Relaxed point defects in Ag2ZnGeSe4 (I-4)

Each is one defect in a periodic cell, named by the atoms that it adds and removes. Nearby atoms may have rearranged, and its site needn't be the most stable one. Unless it was free, the lattice is the bulk crystal's, which may come from another functional.

One Se vacancy (Ag16Ge8Se31Zn8), relaxed in r2SCAN:
63
Lattice="-12.0133 0 0 0 -12.0133 0 18.0199 18.0199 11.0087" pbc="T T T"
Ag -6.022 -11.956 0.008
Zn -9.006 -9.005 0.016
Zn -3.012 -8.96 0.001
Zn -3.044 -2.923 0.012
Se -4.289 -4.603 1.334
Se 1.819 -4.606 1.303
Se -7.656 -7.536 1.439
Se -1.66 -7.476 1.429
Se -1.689 -1.464 1.448
Se -7.667 -1.408 1.441
Se 1.672 1.44 1.391
Se -4.346 1.535 1.444
Ag 0.086 -3.126 2.674
Ag -5.906 -3.012 2.711
Ge -3.017 0.039 2.735
Ge 3.037 -6.063 2.777
Ge -2.998 -6.011 2.762
Ge 2.976 0.016 2.788
Ag 0.141 3.117 2.829
Ag -6.128 2.888 2.975
Se -1.544 -4.676 4.109
Se 4.532 -4.715 4.063
Se 1.634 -1.46 4.114
Se -4.486 -1.234 4.123
Se -1.506 1.318 4.095
Se -4.427 4.67 4.143
Se 1.709 4.659 4.284
Se 4.161 1.378 4.406
Zn -0.265 -0.461 5.096
Zn -0.008 5.967 5.444
Zn 5.974 0.09 5.497
Zn 5.97 5.942 5.508
Ag 8.923 8.993 5.515
Ag 9.081 3.029 5.596
Ag 3.083 8.842 5.599
Ag 2.434 2.301 6.402
Se 4.628 4.288 6.776
Se 4.766 10.418 6.848
Se 7.345 1.534 6.92
Se 10.856 4.419 6.907
Se 1.309 7.493 6.912
Se 7.312 7.462 6.933
Se 10.668 10.468 6.923
Ge 12.451 2.921 8.01
Ge 6.026 3.023 8.226
Ag 9.127 5.917 8.241
Ge 12.056 8.999 8.224
Ag 3.128 5.921 8.255
Ge 6.048 8.983 8.269
Ag 3.194 11.962 8.319
Ag 9.081 12.119 8.39
Se 10.776 13.807 9.494
Se 7.485 4.295 9.624
Se 4.544 7.718 9.629
Se 10.566 7.742 9.598
Se 7.481 10.331 9.623
Se 13.484 10.383 9.566
Se 4.53 13.771 9.615
Se 13.487 4.398 9.655
Zn 9.175 15.014 10.924
Ag 11.911 12.002 10.985
Ag 17.985 12.04 10.997
Ag 17.989 17.985 10.993
